Relaxed structures: R-3c Al2O3(01-12) on Ima2 Ca2Al2O5(010)

3 cells of Al2O3(01-12) on 1 of Ca2Al2O5(010), with [01-1-1] along [001]; the film is strained by +1.9% and +0.9% in the plane and −0.8% along its normal. The learned potential PET-MAD placed the film on the substrate, for up to three pairs of terminations. DFT then relaxed up to 6 Å on each side of the interface, with the rest of the substrate held and the rest of the film rigid, and the same atoms of each slab alone.

The interface (88 Al, 28 Ca and 160 O atoms), relaxed in r2SCAN+rVV10:
276
Lattice="5.2142 0 0 0 14.3772 0 0 0 50.4" pbc="T T F"
O 1.18 7.242 7.459
O 1.181 14.325 7.46
O 0.648 10.782 7.805
O 2.862 2.013 8.204
O 2.862 5.177 8.197
Al 2.284 10.78 8.234
Ca 5.212 1.569 8.332
Ca 5.211 5.621 8.32
Ca 5.213 8.822 8.545
Ca 5.213 12.743 8.545
Al 2.467 0.213 8.624
Al 2.467 6.979 8.623
O 2.881 9.244 8.729
O 2.881 12.314 8.732
Al 2.478 3.597 8.858
O 0.705 3.598 9.206
O 3.99 0.144 9.724
O 3.99 7.039 9.726
O 1.393 0.234 10.032
O 1.393 6.954 10.032
O 3.278 3.597 10.45
Al 5.033 3.596 10.785
O 0.16 9.209 10.894
O 0.159 12.358 10.894
Ca 2.641 8.728 11.043
Ca 2.642 12.837 11.042
Al 0.059 7.196 11.219
Al 0.059 14.366 11.22
Ca 2.648 1.59 11.384
Ca 2.646 5.601 11.385
O 0.1 2.046 11.53
O 0.103 5.143 11.535
Al 5.027 10.783 11.591
O 3.263 10.783 11.935
O 3.935 7.336 12.505
O 3.934 14.229 12.505
O 1.328 7.34 12.621
O 1.328 14.226 12.621
O 0.645 10.783 13.175
Al 2.401 10.783 13.507
O 2.733 2.027 13.612
O 2.733 5.162 13.612
Ca 0.016 1.544 13.78
Ca 0.016 5.645 13.78
Al 2.657 0 13.908
Al 2.657 7.189 13.908
Ca 0.016 8.732 14.036
Ca 0.016 12.834 14.036
O 2.733 9.216 14.203
O 2.733 12.35 14.203
Al 2.401 3.594 14.309
O 0.645 3.594 14.641
O 1.347 0.146 15.243
O 1.347 7.043 15.243
O 3.955 0.146 15.268
O 3.955 7.043 15.268
O 3.252 3.594 15.871
Al 5.008 3.594 16.202
O 0.126 9.216 16.308
O 0.126 12.35 16.308
Ca 2.623 8.732 16.475
Ca 2.623 12.834 16.475
Al 0.05 0 16.603
Al 0.05 7.189 16.603
Ca 2.623 1.544 16.732
Ca 2.623 5.645 16.732
O 0.126 2.027 16.899
O 0.126 5.162 16.899
Al 5.008 10.783 17.005
O 3.252 10.783 17.336
O 3.955 7.335 17.938
O 3.955 14.231 17.938
O 1.347 7.335 17.964
O 1.347 14.231 17.964
O 0.645 10.783 18.566
Al 2.401 10.783 18.898
O 2.733 2.027 19.003
O 2.733 5.162 19.003
Ca 0.016 1.544 19.171
Ca 0.016 5.645 19.171
Al 2.657 0 19.299
Al 2.657 7.189 19.299
Ca 0.016 8.732 19.427
Ca 0.016 12.834 19.427
O 2.733 9.216 19.594
O 2.733 12.35 19.594
Al 2.401 3.594 19.7
O 0.645 3.594 20.032
O 3.954 0.168 20.634
O 1.344 7.037 20.61
O 1.37 0.156 20.675
O 3.959 7.01 20.706
O 3.291 3.582 21.203
Al 5.014 3.58 21.622
O 0.129 12.422 21.702
O 0.127 9.253 21.757
Ca 2.59 12.859 21.782
Ca 2.657 8.68 21.894
Al 0.014 0.05 21.978
Al 0.086 7.044 22.037
Ca 2.594 1.666 22.157
O 0.177 1.982 22.229
Ca 2.699 5.573 22.178
O 0.227 5.12 22.296
Al 4.96 10.843 22.367
O 3.179 10.849 22.573
O 3.845 14.283 23.241
O 1.437 7.181 23.254
O 4.003 7.179 23.451
O 1.181 14.341 23.556
O 3.584 3.519 23.962
O 0.537 10.922 23.975
Al 2.312 10.803 24.135
Ca 5.013 1.793 24.508
Al 2.607 14.115 24.53
O 2.726 9.203 24.622
Ca 0.033 5.43 24.724
Al 2.476 7.361 24.715
Ca 5.087 8.858 24.774
O 2.721 12.362 24.805
Ca 5.035 12.878 24.952
O 1.107 3.24 25.434
Al 2.705 3.933 25.382
O 3.107 5.755 25.546
O 3.255 0.923 25.596
O 0.978 7.272 25.743
O 0.234 14.061 26.879
O 2.843 3.837 27.143
O 0.102 4.79 27.138
O 0.106 9.508 27.078
O 2.791 8.615 27.205
Al 3.535 0.607 27.345
O 2.802 13.35 27.264
Al 0.962 3.201 27.352
Al 1.042 7.878 27.417
Al 3.61 5.51 27.48
Al 3.63 10.11 27.629
Al 1.145 12.727 27.689
O 4.729 2.084 27.918
O 2.087 1.624 28.042
O 4.705 6.954 28.131
O 2.139 11.154 28.087
O 4.788 11.698 28.077
O 2.119 6.392 28.166
Al 0.647 0.747 28.806
Al 3.248 3.067 28.802
Al 0.632 5.479 28.823
Al 0.683 10.213 28.826
Al 3.417 12.691 28.848
Al 3.245 7.84 28.858
O 1.404 3.797 29.179
O 4.016 4.722 29.243
O 1.411 8.593 29.245
O 4.104 14.368 29.182
O 4.058 9.519 29.291
O 1.399 13.463 29.296
O 0.569 1.453 30.518
O 3.186 2.338 30.503
O 0.57 6.21 30.541
O 0.597 11.02 30.523
O 3.213 11.946 30.518
O 3.183 7.14 30.559
Al 3.973 0.702 30.899
Al 1.349 3.102 30.888
Al 3.958 5.476 30.907
Al 1.343 7.868 30.917
Al 3.97 10.273 30.937
Al 1.357 12.679 30.927
O 5.101 4.011 31.607
O 2.49 4.546 31.595
O 5.108 8.815 31.622
O 2.499 9.358 31.612
O 5.103 13.608 31.607
O 2.506 14.144 31.6
Al 1.033 0.695 32.291
Al 3.64 3.09 32.29
Al 1.033 5.487 32.291
Al 3.64 7.883 32.29
Al 1.033 10.28 32.291
Al 3.64 12.675 32.29
O 4.412 1.428 32.65
O 1.807 2.356 32.649
O 4.412 6.221 32.65
O 1.807 7.149 32.649
O 4.412 11.013 32.65
O 1.807 11.941 32.649
O 3.548 3.825 33.986
O 0.945 4.752 33.987
O 3.548 8.618 33.986
O 0.945 9.545 33.987
O 3.548 13.41 33.986
O 0.945 14.337 33.987
Al 4.324 0.694 34.346
Al 1.719 3.091 34.345
Al 4.324 5.486 34.346
Al 1.719 7.883 34.345
Al 4.324 10.278 34.346
Al 1.719 12.676 34.345
O 2.859 1.622 35.038
O 0.25 2.163 35.038
O 2.859 6.414 35.038
O 0.25 6.955 35.038
O 2.859 11.206 35.038
O 0.25 11.748 35.038
Al 1.392 0.694 35.733
Al 3.999 3.091 35.734
Al 1.392 5.486 35.733
Al 3.999 7.883 35.734
Al 1.392 10.279 35.733
Al 3.999 12.676 35.734
O 2.164 3.824 36.093
O 4.773 4.752 36.092
O 2.164 8.617 36.093
O 4.773 9.545 36.092
O 2.164 13.409 36.093
O 4.773 14.337 36.092
O 1.3 1.429 37.429
O 3.911 2.356 37.429
O 1.3 6.222 37.429
O 3.911 7.149 37.429
O 1.3 11.014 37.429
O 3.911 11.941 37.429
Al 4.685 0.695 37.788
Al 2.076 3.09 37.789
Al 4.685 5.487 37.788
Al 2.076 7.882 37.789
Al 4.685 10.28 37.788
Al 2.076 12.675 37.789
O 0.611 4.018 38.481
O 3.216 4.559 38.481
O 0.611 8.81 38.481
O 3.216 9.351 38.481
O 0.611 13.603 38.481
O 3.216 14.144 38.481
Al 1.751 0.693 39.172
Al 4.359 3.092 39.172
Al 1.751 5.485 39.172
Al 4.359 7.884 39.172
Al 1.751 10.277 39.172
Al 4.359 12.677 39.172
O 5.132 1.437 39.565
O 2.523 2.346 39.563
O 5.132 6.23 39.565
O 2.523 7.139 39.563
O 5.132 11.022 39.565
O 2.523 11.931 39.563
O 4.301 3.838 40.826
O 1.694 4.74 40.825
O 4.301 8.63 40.826
O 1.694 9.533 40.825
O 4.301 13.422 40.826
O 1.694 14.325 40.825
Al 5.038 0.716 41.286
Al 2.431 3.07 41.285
Al 5.038 5.508 41.286
Al 2.431 7.862 41.285
Al 5.038 10.3 41.286
Al 2.431 12.655 41.285
O 3.579 1.637 42.052
O 0.972 2.147 42.05
O 3.579 6.43 42.052
O 0.972 6.939 42.05
O 3.579 11.222 42.052
O 0.972 11.732 42.05
Al 2.072 0.553 42.537
Al 4.679 3.232 42.538
Al 2.072 5.345 42.537
Al 4.679 8.025 42.538
Al 2.072 10.138 42.537
Al 4.679 12.817 42.538
O 2.994 3.874 42.942
O 0.387 4.704 42.943
O 2.994 8.666 42.942
O 0.387 9.496 42.943
O 2.994 13.459 42.942
O 0.387 14.289 42.943

The strained slab of R-3c Al2O3(01-12) alone (60 Al and 90 O atoms), relaxed in r2SCAN+rVV10:
150
Lattice="5.2142 0 0 0 14.3772 0 0 0 28.8" pbc="T T F"
O 2.719 3.878 6.503
O 0.111 4.707 6.504
O 2.719 8.671 6.504
O 0.111 9.498 6.504
O 2.719 13.463 6.503
O 0.112 14.291 6.504
Al 3.639 0.557 6.906
Al 1.031 3.236 6.906
Al 3.638 5.349 6.907
Al 1.032 8.028 6.906
Al 3.639 10.142 6.907
Al 1.032 12.82 6.907
O 2.131 1.641 7.397
O 4.738 2.151 7.398
O 2.13 6.434 7.398
O 4.738 6.943 7.397
O 2.131 11.226 7.398
O 4.738 11.736 7.398
Al 0.67 0.718 8.157
Al 3.277 3.075 8.157
Al 0.67 5.51 8.157
Al 3.277 7.867 8.157
Al 0.67 10.303 8.157
Al 3.277 12.659 8.157
O 1.405 3.84 8.619
O 4.013 4.745 8.619
O 1.406 8.632 8.619
O 4.013 9.537 8.619
O 1.406 13.425 8.619
O 4.013 14.33 8.619
O 0.579 1.441 9.874
O 3.186 2.352 9.874
O 0.579 6.233 9.874
O 3.186 7.144 9.873
O 0.579 11.025 9.874
O 3.186 11.937 9.873
Al 3.957 0.697 10.274
Al 1.35 3.096 10.274
Al 3.957 5.489 10.274
Al 1.35 7.889 10.274
Al 3.957 10.281 10.274
Al 1.35 12.681 10.274
O 5.101 4.024 10.972
O 2.494 4.561 10.971
O 5.101 8.817 10.972
O 2.494 9.353 10.971
O 5.101 13.609 10.972
O 2.494 14.145 10.971
Al 1.029 0.699 11.645
Al 3.636 3.094 11.644
Al 1.029 5.491 11.645
Al 3.636 7.886 11.644
Al 1.029 10.284 11.645
Al 3.636 12.679 11.644
O 4.408 1.432 12.004
O 1.803 2.36 12.003
O 4.408 6.224 12.004
O 1.803 7.152 12.003
O 4.408 11.017 12.004
O 1.803 11.945 12.003
O 3.544 3.829 13.341
O 0.941 4.756 13.341
O 3.544 8.622 13.341
O 0.941 9.549 13.341
O 3.544 13.414 13.341
O 0.941 14.341 13.341
Al 4.32 0.697 13.7
Al 1.715 3.095 13.7
Al 4.32 5.49 13.7
Al 1.715 7.887 13.7
Al 4.32 10.282 13.7
Al 1.715 12.68 13.7
O 2.855 1.625 14.393
O 0.246 2.167 14.392
O 2.855 6.418 14.393
O 0.246 6.959 14.392
O 2.855 11.21 14.393
O 0.246 11.751 14.392
Al 1.389 0.698 15.087
Al 3.996 3.095 15.088
Al 1.389 5.49 15.087
Al 3.996 7.887 15.088
Al 1.389 10.283 15.087
Al 3.996 12.68 15.088
O 2.161 3.828 15.447
O 4.769 4.756 15.446
O 2.161 8.621 15.447
O 4.769 9.549 15.446
O 2.161 13.413 15.447
O 4.769 14.341 15.446
O 1.296 1.433 16.784
O 3.907 2.36 16.784
O 1.296 6.225 16.784
O 3.907 7.152 16.784
O 1.296 11.018 16.784
O 3.907 11.945 16.784
Al 4.681 0.699 17.142
Al 2.072 3.094 17.143
Al 4.681 5.491 17.142
Al 2.072 7.886 17.143
Al 4.681 10.283 17.142
Al 2.072 12.678 17.143
O 0.607 4.022 17.836
O 3.212 4.563 17.835
O 0.607 8.814 17.836
O 3.212 9.355 17.835
O 0.607 13.606 17.836
O 3.212 14.148 17.835
Al 1.748 0.696 18.526
Al 4.355 3.095 18.526
Al 1.748 5.489 18.526
Al 4.355 7.888 18.526
Al 1.748 10.281 18.526
Al 4.355 12.68 18.526
O 5.128 1.441 18.919
O 2.52 2.35 18.917
O 5.128 6.233 18.919
O 2.52 7.143 18.917
O 5.128 11.026 18.919
O 2.52 11.935 18.917
O 4.297 3.841 20.18
O 1.691 4.744 20.179
O 4.297 8.634 20.18
O 1.691 9.537 20.179
O 4.297 13.426 20.18
O 1.691 14.329 20.179
Al 5.034 0.719 20.64
Al 2.427 3.074 20.639
Al 5.034 5.512 20.64
Al 2.427 7.866 20.639
Al 5.034 10.304 20.64
Al 2.427 12.658 20.639
O 3.576 1.641 21.406
O 0.969 2.151 21.404
O 3.576 6.434 21.406
O 0.969 6.943 21.404
O 3.576 11.226 21.406
O 0.969 11.736 21.404
Al 2.068 0.557 21.891
Al 4.675 3.236 21.892
Al 2.068 5.349 21.891
Al 4.675 8.029 21.892
Al 2.068 10.141 21.891
Al 4.675 12.821 21.892
O 2.99 3.878 22.296
O 0.383 4.708 22.297
O 2.99 8.67 22.296
O 0.383 9.5 22.297
O 2.99 13.463 22.296
O 0.383 14.293 22.297
